Relaxed crystal structures

FeCrTeO6 (Cmmm), relaxed in r2SCAN:
{"group": "Cmmm", "cell": {"a": 6.496, "b": 6.466, "c": 9.041}, "sites": [["Te", "2a", 0, 0, 0], ["Te", "2c", 0.5, 0, 0.5], ["Fe", "4k", 0, 0, 0.3344], ["Cr", "4l", 0, 0.5, 0.1644], ["O", "4g", 0.2988, 0, 0], ["O", "4j", 0, 0.2024, 0.5], ["O", "8o", 0.3091, 0, 0.3364], ["O", "8n", 0, 0.1941, 0.1606]]}
